Relaxed structures: In3AsS3

Films of In3AsS3 with (010) faces were cut to different thicknesses. Each has the bulk's composition, and bare surfaces. Indices refer to the conventional cell of the ordered crystal (Cm). The in-plane lattice was held at the bulk's, and all atoms relaxed.

In3AsS3 (Cm), relaxed in r2SCAN+rVV10:
{"group": "Cm", "cell": {"a": 13.635, "b": 4.059, "c": 7.058, "beta": 101.62}, "sites": [["As", "2a", 0.42, 0, 0.8085], ["In", "2a", 0.0058, 0, 0.0049], ["In", "2a", 0.225, 0, 0.7678], ["In", "2a", 0.4858, 0, 0.4905], ["S", "2a", 0.1726, 0.5, 0.5509], ["S", "2a", 0.1855, 0, 0.0849], ["S", "2a", 0.4227, 0.5, 0.295]]}

The (010) surface of In3AsS3 (Cm), 4.0 Å film, relaxed in HSE06:
14
Lattice="7.1653 0.041 0 -2.5042 13.5903 0 0 0 15.0253" pbc="T T F"
S 4.32 2.772 6.069
S 4.337 8.169 6.2
As 3.562 12.457 6.171
S 0.657 5.43 6.712
In 3.002 10.096 7.037
In 4.505 0.713 7.351
In 2.77 6.542 7.637
In -0.839 7.239 7.615
In 5.799 3.879 7.667
In -1.889 13.488 7.831
S 1.324 8.63 8.188
S 0.294 13.067 8.615
S 6.386 1.702 8.897
As 4.783 5.813 9.187

The (010) surface of In3AsS3 (Cm), 4.0 Å film, relaxed in PBEsol:
14
Lattice="7.0766 -0.0028 0 -2.5554 13.4327 0 0 0 15.0253" pbc="T T F"
S 4.181 2.744 6.104
As 3.436 12.301 6.104
S 4.231 8.028 6.187
S 0.605 5.364 6.669
In 2.898 9.965 7.02
In 4.445 0.672 7.35
In -0.869 7.176 7.634
In 5.717 3.815 7.676
In 2.702 6.436 7.661
In -1.934 13.317 7.799
S 1.269 8.532 8.258
S 0.226 12.781 8.579
S 6.325 1.643 8.899
As 4.693 5.716 9.235

The (010) surface of In3AsS3 (Cm), 4.0 Å film, relaxed in r2SCAN:
14
Lattice="7.1312 0.0066 0 -2.5572 13.5268 0 0 0 15.0253" pbc="T T F"
S 4.22 2.757 6.103
As 3.491 12.381 6.127
S 4.285 8.101 6.186
S 0.616 5.396 6.689
In 2.945 10.035 7.022
In 4.485 0.675 7.343
In 2.728 6.487 7.649
In -0.867 7.218 7.632
In 5.749 3.842 7.68
In -1.931 13.418 7.806
S 1.286 8.594 8.227
S 0.239 12.925 8.599
S 6.376 1.663 8.894
As 4.727 5.763 9.219

The (010) surface of In3AsS3 (Cm), 4.0 Å film, relaxed in r2SCAN+rVV10:
14
Lattice="7.0569 -0.0498 0 -2.6373 13.3745 0 0 0 15.0253" pbc="T T F"
As 3.357 12.227 6.06
S 4.067 2.699 6.164
S 4.192 7.954 6.163
S 0.554 5.327 6.658
In 2.858 9.894 6.987
In 4.424 0.604 7.35
In -0.903 7.161 7.636
In 5.649 3.76 7.705
In 2.654 6.37 7.664
In -2.004 13.265 7.775
S 1.236 8.496 8.268
S 0.126 12.668 8.6
S 6.319 1.59 8.894
As 4.638 5.673 9.253

The (010) surface of In3AsS3 (Cm), 6.1 Å film, relaxed in HSE06:
21
Lattice="7.1653 0.041 0 -2.5042 13.5903 0 0 0 17.0493" pbc="T T F"
S 4.967 8.596 5.251
As 3.943 12.635 6.122
S 0.992 6.394 6.339
S 3.634 2.301 6.468
In 3.733 10.129 6.613
In 5.837 6.865 6.667
In 1.648 13.609 6.778
S 0.081 2.351 8.522
In 4.877 2.933 8.524
As 4.489 5.64 8.525
In 2.008 6.591 8.525
S 2.491 9.184 8.526
S 0.134 12.538 8.524
In -2.286 13.522 8.524
In 1.649 13.609 10.271
In 5.837 6.865 10.383
In 3.737 10.131 10.437
S 3.636 2.301 10.582
S 0.992 6.389 10.712
As 3.944 12.637 10.926
S 4.966 8.594 11.797

The (010) surface of In3AsS3 (Cm), 6.1 Å film, relaxed in PBEsol:
21
Lattice="7.0766 -0.0028 0 -2.5554 13.4327 0 0 0 17.0493" pbc="T T F"
S 4.874 8.484 5.255
As 3.849 12.483 6.117
S 0.946 6.275 6.316
S 3.542 2.248 6.483
In 3.627 9.988 6.64
In 5.715 6.751 6.679
In 1.55 13.408 6.799
S 0.133 2.382 8.526
In 4.825 2.846 8.525
As 4.374 5.519 8.523
In 1.908 6.466 8.523
S 2.335 9.056 8.525
S 0.04 12.303 8.526
In -2.321 13.389 8.526
In 1.551 13.409 10.252
In 5.715 6.751 10.367
In 3.628 9.988 10.41
S 3.541 2.249 10.568
S 0.945 6.269 10.73
As 3.849 12.483 10.935
S 4.877 8.485 11.792

The (010) surface of In3AsS3 (Cm), 6.1 Å film, relaxed in r2SCAN:
21
Lattice="7.1312 0.0066 0 -2.5572 13.5268 0 0 0 17.0493" pbc="T T F"
S 4.944 8.557 5.264
As 3.867 12.568 6.118
S 0.967 6.309 6.322
S 3.578 2.267 6.47
In 3.667 10.066 6.624
In 5.785 6.8 6.666
In 1.564 13.512 6.776
S 0.092 2.385 8.525
In 4.84 2.894 8.525
As 4.437 5.581 8.524
In 1.958 6.512 8.524
S 2.398 9.117 8.525
S 0.051 12.425 8.526
In -2.334 13.485 8.525
In 1.565 13.513 10.275
In 5.786 6.8 10.381
In 3.668 10.066 10.426
S 3.578 2.268 10.58
S 0.967 6.305 10.725
As 3.867 12.568 10.933
S 4.946 8.557 11.784

The (010) surface of In3AsS3 (Cm), 6.1 Å film, relaxed in r2SCAN+rVV10:
21
Lattice="7.0569 -0.0498 0 -2.6373 13.3745 0 0 0 17.0493" pbc="T T F"
S 4.878 8.45 5.28
As 3.74 12.413 6.115
S 0.923 6.164 6.308
S 3.467 2.197 6.484
In 3.559 9.92 6.639
In 5.688 6.671 6.66
In 1.426 13.303 6.777
S 0.086 2.419 8.526
In 4.751 2.819 8.525
As 4.345 5.479 8.524
In 1.871 6.37 8.524
S 2.268 8.979 8.524
S -0.075 12.208 8.526
In -2.404 13.369 8.525
In 1.426 13.304 10.274
In 5.688 6.671 10.388
In 3.558 9.92 10.41
S 3.467 2.198 10.566
S 0.923 6.163 10.739
As 3.74 12.413 10.936
S 4.878 8.451 11.768

The (010) surface of In3AsS3 (Cm), 8.1 Å film, relaxed in HSE06:
28
Lattice="7.1653 0.041 0 -2.5042 13.5903 0 0 0 19.0734" pbc="T T F"
S 5.245 8.836 5.697
As 3.626 12.544 5.831
S 3.851 2.393 6.471
S 0.875 6.279 6.718
In 3.996 0.037 6.76
In 3.569 10.118 6.772
In -1.09 7.462 7.52
In 4.671 13.391 8.118
S -0.099 12.528 8.294
In 4.995 3.048 8.508
In 2.296 6.54 8.6
S 2.281 9.134 8.626
As 4.736 5.64 8.784
S 0.07 2.038 9.147
S -1.18 8.836 9.926
As 3.484 12.434 10.291
S 3.534 2.337 10.448
In 1.043 13.332 10.473
In 3.744 9.842 10.566
S 1.153 5.734 10.778
In 5.924 6.598 10.957
In 0.162 0.666 11.555
In 4.821 3.324 12.301
In 2.744 6.831 12.314
S -0.376 13.073 12.356
S 2.598 9.187 12.602
As 4.878 5.749 13.243
S 6.502 2.046 13.374

The (010) surface of In3AsS3 (Cm), 8.1 Å film, relaxed in PBEsol:
28
Lattice="7.0766 -0.0028 0 -2.5554 13.4327 0 0 0 19.0734" pbc="T T F"
S 5.207 8.775 5.737
As 3.493 12.378 5.798
S 3.727 2.343 6.507
S 0.804 6.154 6.722
In 3.464 9.98 6.798
In 1.374 13.421 6.791
In -1.087 7.437 7.571
In 4.527 13.194 8.094
S -0.204 12.269 8.3
In 4.934 2.966 8.516
In 2.212 6.402 8.616
S 2.155 8.995 8.637
As 4.652 5.547 8.795
S 0.128 2.052 9.119
S -1.15 8.768 9.953
As 3.373 12.263 10.279
S 3.432 2.279 10.435
In 0.934 13.119 10.458
In 3.657 9.682 10.556
S 1.075 5.553 10.774
In 5.806 6.478 10.98
In 0.19 0.721 11.502
In 4.74 3.264 12.274
In 2.653 6.705 12.284
S -0.475 12.873 12.352
S 2.449 9.06 12.566
S 6.481 2.056 13.337
As 4.771 5.662 13.275

The (010) surface of In3AsS3 (Cm), 8.1 Å film, relaxed in r2SCAN:
28
Lattice="7.1312 0.0066 0 -2.5572 13.5268 0 0 0 19.0734" pbc="T T F"
S 5.262 8.836 5.731
As 3.529 12.469 5.801
S 3.764 2.364 6.49
S 0.823 6.19 6.718
In 3.953 0.002 6.754
In 3.507 10.055 6.771
In -1.092 7.457 7.55
In 4.579 13.302 8.092
S -0.183 12.4 8.288
In 4.967 3.009 8.502
In 2.245 6.451 8.603
S 2.22 9.055 8.623
As 4.688 5.592 8.794
S 0.101 2.061 9.109
S -1.177 8.826 9.964
As 3.41 12.356 10.281
S 3.499 2.292 10.45
In 0.966 13.214 10.47
In 3.688 9.772 10.571
S 1.095 5.637 10.785
In 5.858 6.54 10.981
In 0.187 0.696 11.524
In 4.788 3.292 12.3
In 2.676 6.765 12.319
S -0.456 12.957 12.355
S 2.485 9.126 12.583
S 6.536 2.072 13.344
As 4.809 5.706 13.272

The (010) surface of In3AsS3 (Cm), 8.1 Å film, relaxed in r2SCAN+rVV10:
28
Lattice="7.0569 -0.0498 0 -2.6373 13.3745 0 0 0 19.0734" pbc="T T F"
S 5.235 8.769 5.785
As 3.38 12.302 5.763
S 3.644 2.308 6.526
S 0.728 6.033 6.735
In 3.403 9.91 6.779
In 1.251 13.323 6.75
In -1.111 7.403 7.59
In 4.429 13.127 8.05
S -0.315 12.172 8.276
In 4.91 2.935 8.504
In 2.146 6.293 8.616
S 2.121 8.898 8.62
As 4.589 5.496 8.833
S 0.135 2.084 9.073
S -1.184 8.77 10.002
As 3.27 12.183 10.239
S 3.44 2.212 10.453
In 0.828 12.982 10.457
In 3.591 9.622 10.569
S 1.004 5.485 10.798
In 5.747 6.438 11.023
In 0.207 0.715 11.482
In 4.722 3.222 12.295
In 2.57 6.637 12.323
S -0.591 12.723 12.338
S 2.326 8.996 12.548
S 6.55 2.079 13.288
As 4.699 5.615 13.31

The (010) surface of In3AsS3 (Cm), 10.1 Å film, relaxed in HSE06:
35
Lattice="7.1653 0.041 0 -2.5042 13.5903 0 0 0 21.0974" pbc="T T F"
S 5.134 8.77 5.398
As 3.764 12.586 6.067
S 1.1 6.338 6.329
S 3.486 2.251 6.568
In -1.173 6.934 6.721
In 3.706 10.109 6.767
In 1.534 13.561 6.883
In 0.123 0.005 8.334
S 0.095 2.413 8.404
In 4.911 2.985 8.423
As 4.623 5.657 8.462
In 2.197 6.65 8.457
S -0.049 12.524 8.533
S 2.334 9.204 8.602
S 3.629 2.341 10.548
S 1.043 5.868 10.548
In 5.806 6.724 10.549
In 3.72 10.007 10.55
As 3.655 12.621 10.548
In 1.152 13.444 10.548
S -1.188 9.105 10.557
S 2.331 9.204 12.496
As 4.622 5.655 12.635
In 2.197 6.65 12.64
S -0.049 12.524 12.563
S 0.094 2.413 12.693
In 4.91 2.984 12.675
In 0.123 0.005 12.763
In 1.534 13.56 14.214
In 3.705 10.108 14.33
In -1.174 6.933 14.375
S 3.485 2.25 14.53
S 1.098 6.337 14.767
As 3.763 12.585 15.03
S 5.132 8.768 15.7

The (010) surface of In3AsS3 (Cm), 10.1 Å film, relaxed in PBEsol:
35
Lattice="7.0766 -0.0028 0 -2.5554 13.4327 0 0 0 21.0974" pbc="T T F"
S 5.068 8.683 5.433
As 3.655 12.425 6.066
S 1.071 6.241 6.322
S 3.351 2.177 6.639
In -1.187 6.87 6.748
In 3.605 9.967 6.82
In 1.432 13.345 6.935
In 0.148 0.037 8.329
S 0.132 2.448 8.412
In 4.84 2.894 8.453
As 4.523 5.548 8.476
In 2.111 6.541 8.481
S 2.194 9.089 8.639
S -0.154 12.266 8.554
S 3.504 2.292 10.548
S 0.97 5.685 10.547
In 5.699 6.62 10.549
As 3.553 12.478 10.548
In 1.044 13.238 10.548
S -1.165 9.042 10.568
In 3.64 9.872 10.552
S 2.187 9.089 12.459
S -0.154 12.266 12.541
In 4.837 2.893 12.647
As 4.52 5.546 12.619
In 2.11 6.541 12.614
S 0.13 2.449 12.687
In 0.148 0.038 12.767
In 1.432 13.343 14.162
In -1.189 6.871 14.344
In 3.604 9.965 14.275
S 3.348 2.174 14.459
S 1.067 6.237 14.771
As 3.656 12.423 15.029
S 5.065 8.68 15.663

The (010) surface of In3AsS3 (Cm), 10.1 Å film, relaxed in r2SCAN:
35
Lattice="7.1312 0.0066 0 -2.5572 13.5268 0 0 0 21.0974" pbc="T T F"
S 5.132 8.748 5.426
As 3.689 12.516 6.059
S 1.076 6.258 6.314
S 3.429 2.213 6.577
In -1.183 6.907 6.727
In 3.652 10.049 6.787
In 1.453 13.46 6.884
In 0.13 0.03 8.329
S 0.099 2.444 8.425
In 4.865 2.94 8.435
As 4.571 5.601 8.461
In 2.148 6.582 8.458
S -0.133 12.404 8.531
S 2.25 9.141 8.607
S 3.553 2.301 10.549
S 0.996 5.777 10.548
In 5.749 6.666 10.549
In 3.658 9.941 10.55
As 3.579 12.552 10.549
In 1.069 13.334 10.549
S -1.201 9.087 10.556
S 2.247 9.141 12.49
As 4.57 5.601 12.635
In 2.147 6.582 12.638
S -0.133 12.404 12.566
S 0.098 2.444 12.672
In 4.864 2.94 12.663
In 0.13 0.031 12.768
In 1.453 13.459 14.214
In 3.652 10.048 14.309
In -1.184 6.908 14.369
S 3.428 2.212 14.52
S 1.074 6.257 14.781
As 3.689 12.515 15.038
S 5.129 8.745 15.671

The (010) surface of In3AsS3 (Cm), 10.1 Å film, relaxed in r2SCAN+rVV10:
35
Lattice="7.0569 -0.0498 0 -2.6373 13.3745 0 0 0 21.0974" pbc="T T F"
S 5.095 8.662 5.474
As 3.561 12.358 6.056
S 1.032 6.115 6.305
S 3.327 2.137 6.606
In -1.2 6.834 6.733
In 3.557 9.907 6.819
In 1.315 13.242 6.894
In 0.143 0.066 8.33
S 0.092 2.474 8.461
In 4.774 2.856 8.457
As 4.475 5.497 8.469
In 2.06 6.451 8.464
S -0.265 12.179 8.534
S 2.124 9.007 8.615
S 3.438 2.224 10.549
S 0.922 5.636 10.549
In 5.644 6.554 10.548
S -1.227 9.025 10.546
In 3.548 9.791 10.548
As 3.443 12.389 10.549
In 0.93 13.109 10.549
S 2.125 9.007 12.482
S 0.092 2.474 12.637
In 4.774 2.857 12.641
As 4.476 5.498 12.629
In 2.06 6.452 12.633
S -0.265 12.18 12.565
In 0.142 0.066 12.768
In 1.314 13.244 14.205
In 3.556 9.908 14.278
In -1.199 6.835 14.364
S 3.327 2.139 14.493
S 1.032 6.115 14.792
As 3.56 12.359 15.042
S 5.097 8.665 15.621
